Relaxed surfaces of DyTaB4 (P6/mmm)

Miller indices refer to the conventional cell with roughly a = 3.1 Å, c = 7.2 Å. A slab's termination, or an adsorbate's site, needn't be the most stable one. Unless it was free, the lattice is the bulk crystal's, which may come from another functional.

A (0001) slab (16 B, 4 Dy and 4 Ta atoms), relaxed in r2SCAN:
24
Lattice="3.1335 0 0 0 5.4274 0 0 0 29.8549" pbc="T T F"
Dy 0 0 7.809
B 1.567 0.945 9.61
B 1.567 4.483 9.61
B 0 1.83 9.653
B 0 3.598 9.653
Ta 0 0 11.274
Ta 1.567 2.714 11.314
B 1.567 0.905 12.937
B 1.567 4.523 12.937
B 0 1.807 12.952
B 0 3.621 12.952
Dy 0 0 14.933
Dy 1.567 2.714 14.922
B 1.567 0.907 16.903
B 0 1.809 16.918
B 0 3.619 16.918
B 1.567 4.52 16.903
Ta 0 0 18.541
Ta 1.567 2.714 18.581
B 1.567 0.884 20.201
B 0 1.769 20.245
B 0 3.659 20.245
B 1.567 4.543 20.201
Dy 1.567 2.714 22.046

A (0001) slab (8 B, 2 Dy and 2 Ta atoms), relaxed in r2SCAN with the first 6 atoms held:
12
Lattice="3.1335 0 0 -1.5668 2.7137 0 0 0 27.8768" pbc="T T F"
B 1.567 0.905 10.971
B 0 1.809 10.971
Dy 0 0 12.949
B 1.567 0.905 14.927
B 0 1.809 14.927
Ta 0 0 16.578
B 1.567 0.905 7.727
B 0 1.809 7.727
Ta 0 0 9.322
B 1.567 0.905 18.226
B 0 1.809 18.226
Dy 0 0 20.09

A (10-12) slab (20 B, 5 Dy and 5 Ta atoms), relaxed in r2SCAN:
30
Lattice="3.1335 0 0 0 9.0624 0 0 0 24.9534" pbc="T T F"
B 1.567 3.675 7.825
Dy 0 5.898 7.952
B 0 8.668 8.006
Ta 1.567 1.318 8.282
B 0 3.158 8.292
B 1.567 8.02 8.513
B 0 2.073 9.898
B 1.567 6.871 9.966
Dy 1.567 4.224 10.309
Ta 0 8.713 10.354
B 1.567 1.517 10.588
B 0 6.328 10.687
B 1.567 0.43 12.062
B 0 5.238 12.176
Dy 0 2.562 12.477
Ta 1.567 7.093 12.477
B 0 8.948 12.777
B 1.567 4.693 12.891
B 0 7.858 14.266
B 1.567 3.606 14.365
Dy 1.567 0.899 14.644
Ta 0 5.473 14.599
B 1.567 7.314 14.988
B 0 3.05 15.055
B 1.567 6.165 16.441
B 0 1.965 16.661
Ta 1.567 3.805 16.672
B 0 5.518 16.948
Dy 0 8.288 17.002
B 1.567 1.448 17.129

A (10-13) slab (48 B, 12 Dy and 12 Ta atoms), relaxed in r2SCAN:
72
Lattice="6.267 0 0 1.5668 10.9063 0 0 0 26.1747" pbc="T T F"
Dy 6.265 0.417 7.626
B 3.134 2.812 8.178
B 6.268 2.813 8.165
B 1.593 2.085 8.602
B 4.673 2.084 8.603
Ta 1.58 4.415 8.738
Ta 4.688 4.418 8.738
B 4.702 6.793 8.739
B 1.565 6.804 8.751
B 3.133 6.205 9.117
B 6.267 6.202 9.105
Dy 3.136 8.921 9.347
Dy 6.262 8.926 9.338
B 1.592 0.685 9.701
B 4.676 0.683 9.706
B 3.134 0.004 10.308
B 1.567 10.899 10.261
Ta 3.133 2.402 10.489
Ta 6.267 2.399 10.458
B 3.132 4.86 10.481
B 6.268 4.858 10.473
B 1.566 4.183 11.049
B 4.702 4.185 11.046
Dy 1.566 6.885 11.285
Dy 4.7 6.884 11.285
B 1.567 9.534 11.47
B 4.701 9.542 11.482
B 3.135 8.868 12.081
B 6.265 8.868 12.09
Ta 1.569 0.377 12.202
Ta 4.698 0.382 12.198
B 1.566 2.823 12.274
B 4.702 2.826 12.276
B 6.267 2.141 12.862
B 3.134 2.15 12.871
Dy 3.133 4.828 13.091
Dy 6.268 4.831 13.083
B 3.134 7.518 13.313
B 6.266 7.508 13.304
B 1.568 6.836 13.9
B 4.698 6.833 13.899
Ta 1.565 9.281 13.973
Ta 4.703 9.277 13.977
B 3.135 0.791 14.084
B 6.265 0.791 14.093
B 1.566 0.125 14.705
B 4.7 0.116 14.693
Dy 1.567 2.773 14.889
Dy 4.7 2.775 14.89
B 1.568 5.476 15.126
B 4.699 5.474 15.128
B 3.132 4.8 15.702
B 6.268 4.799 15.694
Ta 3.134 7.26 15.717
Ta 6.267 7.257 15.686
B 3.134 9.666 15.914
B 6.267 9.655 15.866
B 1.541 8.974 16.474
B 4.724 8.975 16.469
Dy 3.139 0.733 16.836
Dy 6.264 0.738 16.827
B 3.134 3.457 17.069
B 6.267 3.454 17.058
B 1.568 2.855 17.424
B 4.699 2.866 17.436
Ta 1.554 5.244 17.437
Ta 4.712 5.241 17.437
B 1.541 7.574 17.572
B 4.728 7.575 17.571
B 3.133 6.845 18.01
B 6.266 6.846 17.997
Dy 3.136 9.242 18.549

A (11-24) slab (36 B, 9 Dy and 9 Ta atoms), relaxed in r2SCAN:
54
Lattice="5.4274 0 0 0 9.5889 0 0 0 25.0406" pbc="T T F"
Dy 0 5.706 7.653
B 0.804 2.911 7.818
B 4.624 2.911 7.818
Ta 0 0.716 7.989
B 0.864 8.171 8.057
B 4.563 8.171 8.057
B 1.831 1.893 8.751
B 3.596 1.893 8.751
Dy 2.714 4.514 8.858
B 1.798 7.028 8.995
B 3.63 7.028 8.995
Ta 2.714 9.26 9.016
B 0.895 0.935 10.104
B 4.532 0.935 10.104
Dy 0 3.504 10.156
B 0.905 5.988 10.202
B 4.523 5.988 10.202
Ta 0 8.241 10.244
Dy 2.714 2.433 11.308
Ta 2.714 7.206 11.334
B 1.816 9.491 11.257
B 3.612 9.491 11.257
B 1.809 4.948 11.384
B 3.619 4.948 11.384
Dy 0 1.397 12.52
Ta 0 6.191 12.52
B 0.91 8.453 12.453
B 4.517 8.453 12.453
B 0.91 3.93 12.588
B 4.517 3.93 12.588
Dy 2.714 0.361 13.733
Ta 2.714 5.177 13.707
B 1.809 7.434 13.657
B 3.619 7.434 13.657
B 1.816 2.892 13.783
B 3.612 2.892 13.783
Ta 0 4.142 14.797
B 0.905 6.394 14.838
B 4.523 6.394 14.838
B 0.895 1.859 14.936
B 4.532 1.859 14.936
Dy 0 8.878 14.884
Ta 2.714 3.123 16.024
B 1.798 5.354 16.045
B 3.63 5.354 16.045
Dy 2.714 7.869 16.183
B 1.831 0.9 16.29
B 3.596 0.9 16.29
B 0.864 4.212 16.984
B 4.563 4.212 16.984
Ta 0 2.078 17.052
B 0.804 9.472 17.222
B 4.624 9.472 17.222
Dy 0 6.676 17.388
